Relaxed structures: amorphous In88Si6Zn6 oxide

A learned potential made each cell by melting and quenching, and DFT then relaxed it at 0 K.

A cell of the glass, with its volume free (In36O61Si2Zn3), relaxed in r2SCAN+rVV10:
102
Lattice="10.9941 0 0 0 10.9941 0 0 0 10.9941" pbc="T T T"
Zn 1.064 4.571 0.006
In 9.01 0.02 0.134
O 1.284 2.505 0.077
O 4.347 1.151 0.448
In 2.449 7.299 0.441
O 7.335 3.938 0.505
O 0.376 7.825 0.489
O 8.514 9.041 0.703
O 7.037 0.558 0.849
O 9.626 1.897 0.764
In 6.116 5.646 0.898
O 0.016 10.571 0.858
O 2.375 5.342 1.093
In 9.493 7.111 1.11
In 3.406 10.393 1.313
In 5.959 2.279 1.479
In 6.687 9.395 1.602
In 0.621 1.498 1.78
In 9.052 3.667 1.768
O 5.216 4.167 2.203
O 2.474 8.494 2.197
O 6.775 7.195 2.305
O 9.708 5.46 2.42
In 0.486 9.28 2.491
O 4.936 9.807 2.563
O 2.023 0.196 2.665
In 3.235 4.752 2.884
O 9.862 7.984 3.026
O 7.628 2.689 3.101
O 2.149 2.9 3.126
O 10.407 2.519 3.212
O 4.437 6.642 3.313
O 7.606 10.45 3.466
O 5.159 1.691 3.555
Si 5.978 6.946 3.725
O 10.281 10.635 3.745
In 8.878 1.172 3.905
O 1.63 5.788 3.97
In 3.078 1.327 4.122
In 2.748 7.624 4.11
In 10.569 6.238 4.2
In 6.145 3.607 4.315
In 5.678 10.745 4.279
In 8.592 8.864 4.466
O 6.587 5.715 4.604
O 6.345 8.287 4.625
O 0.988 8.611 4.601
In 0.792 3.236 4.684
O 4.152 4.107 4.737
O 3.843 10.915 5.385
O 8.997 6.997 5.473
O 1.211 1.232 5.58
O 10.464 4.502 5.558
In 0.286 10.288 5.553
O 3.755 7.881 5.871
O 9.022 1.41 6.018
O 7.175 3.721 6.235
O 2.129 3.752 6.299
Si 3.737 4.016 6.306
O 9.375 9.596 6.343
O 6.392 10.551 6.262
In 7.369 5.87 6.646
In 5.554 8.607 6.623
O 4.564 2.702 6.841
In 9.188 3.364 6.831
O 0.826 6.868 7.028
O 4.105 5.324 7.153
In 4.433 0.528 7.313
In 9.884 7.625 7.305
In 8.091 0.111 7.373
In 2.421 8.243 7.386
O 1.112 9.879 7.537
In 0.93 4.906 7.611
O 7.185 7.806 7.638
In 1.091 1.105 7.735
O 9.263 5.5 7.825
O 0.043 2.976 7.917
O 4.259 9.484 8.011
In 6.165 3.166 8.254
O 6.083 1.106 8.465
O 6.496 5.225 8.549
O 2.907 1.159 8.605
O 8.378 2.875 8.792
In 4.083 5.481 9.225
O 2.838 7.271 9.194
O 9.861 8.34 9.21
O 10.694 0.492 9.252
O 2.125 4.464 9.297
O 8.016 10.501 9.317
In 8.324 4.893 9.666
In 7.724 8.408 9.655
Zn 4.253 8.643 9.773
In 10.317 2.502 9.855
O 4.841 3.614 9.944
In 0.486 9.524 9.963
Zn 6.084 0.215 10.14
In 3.172 2.454 10.177
O 5.877 9.263 10.574
O 2.585 9.484 10.621
O 10.149 4.468 10.739
O 7.879 6.597 10.8
O 4.644 6.679 10.902

A cell of the glass, with its volume free (In36O62Si3Zn2), relaxed in r2SCAN+rVV10:
103
Lattice="11.1035 0 0 0 11.1035 0 0 0 11.1035" pbc="T T T"
O 3.103 11.095 0.127
O 6.079 10.053 0.234
Zn 7.803 2.313 0.306
O 0.691 4.68 0.333
In 7.226 6.21 0.288
O 0.838 7.575 0.307
In 5.09 0.759 0.57
O 9.582 3.129 0.58
O 3.481 2.678 0.692
O 8.792 0.549 0.983
O 5.387 5.351 1.12
In 7.997 9.641 1.189
O 0.971 1.865 1.421
O 6.197 2.414 1.444
O 2.873 5.561 1.437
O 0.851 10.115 1.374
In 9.922 5.017 1.46
In 1.982 3.673 1.722
O 4.03 7.765 1.808
O 7.035 7.827 1.826
Si 4.253 6.189 2.001
In 2.286 0.36 2.087
In 10.155 1.708 2.126
O 7.894 5.291 2.256
In 0.163 8.368 2.286
O 4.363 11.047 2.457
In 5.349 9.065 2.589
In 6.214 4.087 2.88
O 10.485 6.424 2.927
O 9.299 8.982 2.886
O 6.828 10.463 2.95
In 8.351 7.082 3.406
O 9.516 3.183 3.468
O 4.736 5.704 3.488
O 10.303 0.445 3.748
O 1.526 3.917 3.672
In 5.493 0.967 3.927
O 1.257 9.27 3.898
O 2.45 1.078 4.042
In 8.514 10.676 4.072
O 7.555 1.541 4.162
O 4.822 2.973 4.213
O 2.04 6.908 4.348
In 0.486 5.495 4.63
O 5.351 8.365 4.589
Si 8.474 2.827 4.675
O 7.325 4.038 4.784
In 0.844 0.121 4.856
In 2.678 2.86 5.101
In 3.996 6.902 5.12
Si 1.33 8.262 5.212
O 8.217 7.441 5.432
O 9.913 4.722 5.632
O 11.08 7.425 5.633
O 5.086 0.139 5.768
O 8.001 10.113 6.001
O 9.044 2.211 6.113
In 5.678 3.802 6.147
O 2.694 8.436 6.138
O 1.496 4.312 6.249
O 0.496 9.725 6.245
In 5.905 9.387 6.303
O 0.907 1.506 6.46
O 4.408 5.503 6.594
In 9.67 8.841 6.636
In 10.841 3.201 6.77
In 8.73 5.926 6.768
O 3.86 2.838 6.886
O 6.559 2.245 7.357
In 7.962 0.624 7.461
O 6.983 5.047 7.508
In 4.736 1.011 7.7
O 4.9 8.097 7.686
In 2.815 4.593 7.856
In 0.812 11.046 7.949
O 9.722 10.664 8.028
O 9.426 7.386 8.075
In 2.688 8.176 8.15
O 6.22 10.5 8.187
Zn 5.509 6.226 8.345
O 2.895 0.141 8.369
O 9.85 3.908 8.479
O 1.742 6.341 8.616
In 7.789 3.459 8.667
O 0.912 9.157 9.05
O 1.781 3.305 9.16
O 8.251 1.539 9.491
O 4.098 5.156 9.506
In 5.535 8.986 9.616
O 0.349 1.101 9.765
O 4.852 1.797 9.762
O 6.489 7.18 9.758
In 10.358 7.651 9.895
In 2.616 1.595 9.969
In 9.661 0.079 10.145
In 11.005 3.237 10.096
O 3.509 8.234 10.091
O 7.048 4.114 10.474
In 2.25 6.114 10.62
O 9.311 9.249 10.734
In 4.996 3.743 10.765
In 1.952 9.378 10.883
O 9.282 6.266 11.032

A cell of the glass, with its volume free (In36O61Si2Zn3), relaxed in r2SCAN+rVV10:
102
Lattice="10.9781 0 0 0 10.9781 0 0 0 10.9781" pbc="T T T"
O 7.122 0.048 0.225
In 5.394 6.47 0.21
O 1.308 2.909 0.402
In 9.053 6.378 0.373
In 2.189 6.609 0.423
O 1.715 0.09 0.465
In 3.347 3.072 0.524
O 0.991 8.268 0.846
In 7.831 3.564 0.975
O 4.112 4.913 0.989
O 9.797 4.484 1.113
O 7.191 5.72 1.147
O 10.109 10.415 1.068
In 10.928 1.5 1.19
O 4.06 7.431 1.52
O 4.454 10.462 1.864
In 8.207 10.86 1.944
O 8.992 1.922 2.048
O 1.624 5.599 2.183
O 9.531 7.081 2.307
O 3.443 2.181 2.422
In 2.524 0.173 2.48
O 6.504 3.107 2.469
In 10.743 8.763 2.487
O 6.78 8.564 2.589
In 10.72 5.304 2.991
In 3.652 5.686 2.962
In 4.729 8.788 3.024
O 0.841 1.46 3.105
In 7.416 6.545 3.114
In 5.275 1.563 3.243
O 6.942 0.374 3.538
O 1.262 9.794 3.563
O 9.368 10.043 3.601
In 8.184 2.786 3.797
O 8.729 4.888 3.837
Zn 1.935 2.917 3.923
O 5.57 5.892 4.122
O 3.298 7.642 4.106
O 3.693 0.387 4.326
O 3.073 4.387 4.451
In 7.483 9.491 4.493
In 10.8 0.372 4.628
O 0.243 6.885 4.64
O 0.322 3.966 4.734
O 7.891 7.503 4.927
O 6.381 2.521 5.02
O 5.437 9.251 5.107
O 9.315 1.809 5.309
In 1.536 8.507 5.252
In 6.073 4.486 5.687
In 9.306 6.305 5.7
In 4.592 7.408 5.749
Si 2.993 0.396 5.797
O 1.679 1.382 5.801
In 1.658 5.366 5.777
O 10.88 9.772 5.997
O 2.802 9.856 6.362
O 7.638 10.427 6.444
In 10.12 3.418 6.53
O 8.189 4.599 6.48
In 7.32 1.609 6.645
O 2.571 7.15 6.632
O 4.071 1.064 6.857
O 10.801 5.518 6.987
O 5.556 6.065 6.956
In 5.406 10.34 7
O 2.912 4.372 7.111
In 9.385 9.505 7.317
O 5.928 3.339 7.576
O 8.664 7.563 7.553
O 4.992 8.494 7.734
In 2.518 2.495 7.77
O 8.729 2.308 7.964
O 0.455 2.95 8.12
In 6.721 7.44 8.45
In 2.863 8.3 8.41
O 6.349 0.61 8.453
In 4.295 5.109 8.462
In 7.619 4.167 8.576
O 0.776 8.517 8.638
In 10.547 6.718 8.689
Zn 10.942 1.211 8.818
O 1.916 0.78 8.929
O 9.743 10.662 8.979
Zn 5.334 2.15 9.203
O 3.753 3.311 9.419
O 6.238 5.611 9.414
O 9.212 5.117 9.504
In 8.146 1.031 9.695
O 3.572 6.717 9.686
O 3.462 9.751 9.838
O 0.865 5.755 10.023
O 9.424 7.913 10.108
Si 2.766 0.215 10.194
O 7.024 2.837 10.201
In 10.924 3.92 10.177
O 6.248 8.249 10.342
O 9.931 1.989 10.387
In 10.906 9.369 10.398
O 4.109 1.07 10.607
In 5.345 10.003 10.963

A cell of the glass, with its volume free (In36O62Si3Zn2), relaxed in r2SCAN+rVV10:
103
Lattice="11.0976 0 0 0 11.0976 0 0 0 11.0976" pbc="T T T"
O 6.446 6.921 0.037
O 0.48 5.317 0.053
In 6.953 1.261 0.226
O 2.751 3.696 0.309
In 10.309 0.921 0.452
O 8.699 4.952 0.627
In 5.94 9.248 0.63
In 8.812 7.06 0.704
O 0.315 2.613 0.87
In 2.233 9.221 1.017
O 8.591 2.18 1.07
O 4.473 5.476 1.064
In 2.36 5.83 1.119
O 3.109 0.927 1.383
O 5.851 2.74 1.448
Si 5.682 6.477 1.446
O 7.867 8.742 1.352
In 10.676 4.526 1.749
O 6.416 10.967 1.881
In 2.042 2.703 2.114
O 5.098 7.876 2.076
In 7.582 3.701 2.312
O 10.285 6.737 2.277
O 9.717 0.005 2.357
O 6.692 5.797 2.549
O 2.261 7.535 2.538
O 1.492 4.662 2.641
O 1.193 9.969 2.606
In 4.797 0.964 2.721
In 8.028 9.947 2.99
O 9.401 4.356 3.334
In 0.297 8.277 3.287
O 0.478 1.72 3.424
Si 10.29 0.78 3.698
O 3.217 2.125 3.723
O 3.884 10.304 3.714
In 3.805 8.26 3.785
O 9.355 8.55 3.94
In 2.033 0.233 3.964
In 9.22 6.409 4.145
O 8.983 1.437 4.426
O 7.161 3.854 4.406
O 5.659 1.52 4.505
O 10.963 10.776 4.715
In 6.086 5.543 4.787
O 5.121 7.373 5.064
O 7.545 10.015 5.079
In 9.151 3.414 5.26
O 0.198 7.887 5.39
In 4.1 2.525 5.605
O 7.668 6.784 5.589
O 2.609 8.643 5.701
In 7.116 0.915 5.755
O 2.649 0.691 5.949
O 9.895 5.375 5.856
In 9.765 9.598 5.858
O 5.047 4.461 6.289
O 1.968 6.141 6.304
In 6.479 8.481 6.284
Si 1.469 7.675 6.385
O 10.756 2.816 6.622
O 2.486 3.432 6.682
O 8.032 2.576 6.822
In 3.443 10.136 6.815
In 0.523 4.696 6.949
In 1.318 1.685 7.189
O 5.371 1.732 7.188
O 5.395 10.004 7.166
O 10.963 0.087 7.413
In 8.754 6.521 7.464
O 9.571 8.533 7.537
O 7.91 11.033 7.608
In 3.502 5.204 7.665
In 6.357 3.489 7.847
O 1.138 8.083 7.958
In 9.339 1.408 8.174
O 7.129 7.861 8.239
O 4.293 7.053 8.382
O 7.474 5.158 8.541
In 6 0.357 8.602
O 10.168 5.449 8.567
O 2.709 10.13 8.739
O 1.682 5.04 8.76
In 0.49 10.007 9.002
O 1.926 1.765 9.177
O 4.939 4.433 9.151
Zn 5.979 6.441 9.194
In 8.44 9.334 9.156
O 7.438 2.356 9.477
O 10.279 2.674 9.539
Zn 3.392 8.312 9.453
In 0.435 6.715 9.586
In 8.811 4.097 9.826
O 9.688 10.955 9.841
In 1.104 3.464 10.091
O 4.972 1.369 10.214
O 9.817 7.931 10.2
O 6.869 10.376 10.196
In 3.039 0.493 10.41
O 2.059 7.542 10.775
O 1.07 10.599 10.931
In 4.711 3.51 10.959
O 4 9.56 11.013

A cell of the glass, with its volume free (In36O60Si2Zn2), relaxed in r2SCAN+rVV10:
100
Lattice="11.0172 0 0 0 11.0172 0 0 0 11.0172" pbc="T T T"
In 3.189 1.111 0.041
In 2.673 8.978 0.002
O 0.74 4.875 0.38
O 4.625 8.827 0.535
In 7.847 8.115 0.637
In 6.596 0.195 0.743
O 9.744 2.816 0.942
In 10.923 6.819 0.9
O 0.943 1.1 0.977
In 3.038 4.83 1.035
O 7.72 5.07 0.998
O 6.091 6.976 1.591
In 0.698 3.085 1.747
O 5.097 4.334 1.663
O 3.393 6.799 1.764
Si 4.737 7.851 1.827
O 9.417 0.204 1.913
O 3.958 0.671 1.949
O 9.535 8.125 1.912
O 6.981 9.6 1.946
O 6.722 1.88 2.029
O 1.908 9.334 1.976
In 0.319 10.579 2.435
In 4.669 2.493 2.576
O 2.553 3.573 2.64
In 8.727 2.143 2.76
O 0.594 6.513 2.848
In 6.73 5.178 2.911
O 4.483 8.493 3.289
In 3.302 10.313 3.434
In 8.265 10.054 3.506
O 10.563 3.025 3.558
In 2.388 7.219 3.602
In 9.875 7.34 3.835
O 7.898 6.629 3.867
O 7.848 3.705 4.025
O 1.346 0.454 4.074
O 10.251 9.453 4.15
O 5.257 5.759 4.372
O 8.211 0.907 4.471
O 4.972 2.868 4.585
O 2.204 8.915 4.746
O 4.552 0.095 4.87
Zn 9.434 4.363 4.913
In 0.709 2.253 5.094
O 7.316 9.15 5.134
In 6.785 2.176 5.222
In 6.44 7.248 5.212
In 3.847 4.553 5.318
O 10.131 6.076 5.402
O 2.44 6.163 5.506
O 2.489 2.998 5.72
In 0.577 10.053 5.66
In 5.909 10.19 6.164
In 3.63 1.355 6.323
O 10.605 3.61 6.396
O 4.936 8.263 6.413
O 11.012 0.846 6.621
In 0.696 5.609 6.606
In 2.868 8.526 6.742
O 2.422 10.648 6.848
O 5.695 1.177 6.932
O 7.757 2.933 6.92
O 0.779 8.447 7.105
O 4.685 4.376 7.25
O 6.988 6.441 7.235
In 9.542 2.044 7.524
In 6.682 4.453 7.742
O 8.243 0.355 8.043
O 8.89 8.676 8.101
O 6.411 9.659 8.212
O 3.045 1.837 8.314
O 10.677 6.251 8.346
O 1.83 4.87 8.365
In 1.321 0.584 8.46
In 5.494 7.779 8.461
In 8.615 6.571 8.674
O 3.455 7.984 8.721
Si 7.988 9.888 8.701
In 6.422 1.416 8.866
In 3.573 3.727 8.919
In 10.859 8.458 8.986
O 8.825 4.43 9.12
O 10.839 2.252 9.202
Zn 2.427 6.465 9.303
In 0.011 4.368 9.431
O 10.762 10.501 9.467
O 6.127 3.608 9.59
O 6.782 6.987 9.885
O 2.481 10.627 9.912
O 3.944 5.54 10.191
O 7.897 9.849 10.337
O 5.203 0.783 10.374
O 7.961 1.464 10.421
O 1.25 7.609 10.434
O 9.497 7.334 10.451
O 2.888 3.106 10.824
In 8.082 3.461 10.849
In 10.044 0.89 10.855
In 5.871 5.436 10.997

A cell of the glass, with its volume free (In34O59Si3Zn2), relaxed in r2SCAN+rVV10:
98
Lattice="10.8802 0 0 0 10.8802 0 0 0 10.8802" pbc="T T T"
In 4.125 3.389 0.115
O 3.78 1.428 0.236
O 10.733 7.183 0.224
In 7.813 3.077 0.316
In 1.624 6.047 0.43
O 0.915 9.753 0.465
O 0.63 2.036 0.573
Si 0.14 3.567 0.552
In 6.412 7.701 0.627
In 5.403 0.221 0.665
In 3.042 8.858 0.905
O 9.547 3.712 1.313
O 9.507 0.535 1.525
O 6.689 1.769 1.53
O 1.082 4.409 1.607
O 6.584 9.617 1.627
O 7.292 6.238 1.83
O 4.702 7.487 1.845
In 10.868 8.524 1.926
O 1.967 7.468 2.011
O 4.633 3.87 2.25
O 3.969 10.207 2.228
In 0.244 1.247 2.664
In 7.968 10.795 2.742
In 5.493 5.731 2.91
O 9.144 8.99 3.026
O 2.144 1.961 3.096
O 10.586 6.607 3.117
O 0.887 10.158 3.246
In 10.385 4.427 3.283
In 6.151 2.674 3.411
In 5.351 8.918 3.368
In 8.467 7.05 3.587
In 2.858 0.166 3.84
In 1.819 6.562 3.873
O 7.784 1.62 4.022
In 3.2 3.487 3.994
O 8.562 4.994 4.019
O 10.385 2.501 4.182
O 4.573 1.618 4.303
O 3.749 5.766 4.288
O 6.299 7.209 4.34
O 1.314 4.599 4.436
O 6.803 10.019 4.455
O 6.018 4.373 4.703
Zn 10.737 9.274 4.674
O 4.157 9.635 4.921
O 1.317 7.966 5.251
O 9.313 7.882 5.526
In 9.034 1.754 5.656
O 2.045 0.103 5.821
O 9.845 10.662 5.829
In 5.348 0.425 5.857
In 7.918 4.73 5.897
In 5.128 6.175 5.9
In 8.043 9.457 6.043
O 3.017 3.263 6.152
In 1.045 4.009 6.439
In 2.809 9.076 6.446
O 7.299 0.446 6.725
O 9.979 5.021 6.765
In 10.847 7.045 6.802
O 10.78 2.344 7.13
O 8.063 3.042 7.143
O 6.882 6.028 7.068
In 0.533 0.274 7.162
O 5.305 2.23 7.153
O 4.188 7.611 7.226
Si 4.037 3.196 7.432
O 1.616 5.799 7.437
O 0.983 8.921 7.568
O 4.206 10.449 7.595
O 4.553 4.769 7.688
O 7.409 8.775 7.955
In 6.965 1.62 8.444
In 9.664 3.67 8.484
O 9.714 7.46 8.571
O 3.241 2.697 8.746
In 3.271 6.274 8.655
In 5.401 9.075 8.69
In 6.388 5.294 8.935
Si 8.63 8.623 9.022
O 1.16 0.338 9.11
O 9.573 9.945 9.189
In 3.216 0.631 9.258
O 6.325 0.074 9.631
In 0.61 8.688 9.566
O 8.851 1.999 9.673
O 5.504 7.077 9.665
O 8.284 4.839 9.76
O 6.051 3.43 9.983
O 0.171 4.31 9.991
O 2.361 7.601 10.005
O 4.117 9.73 10.268
Zn 9.264 6.286 10.412
O 8.132 8.049 10.445
In 10.366 0.548 10.493
O 3.295 5.143 10.471
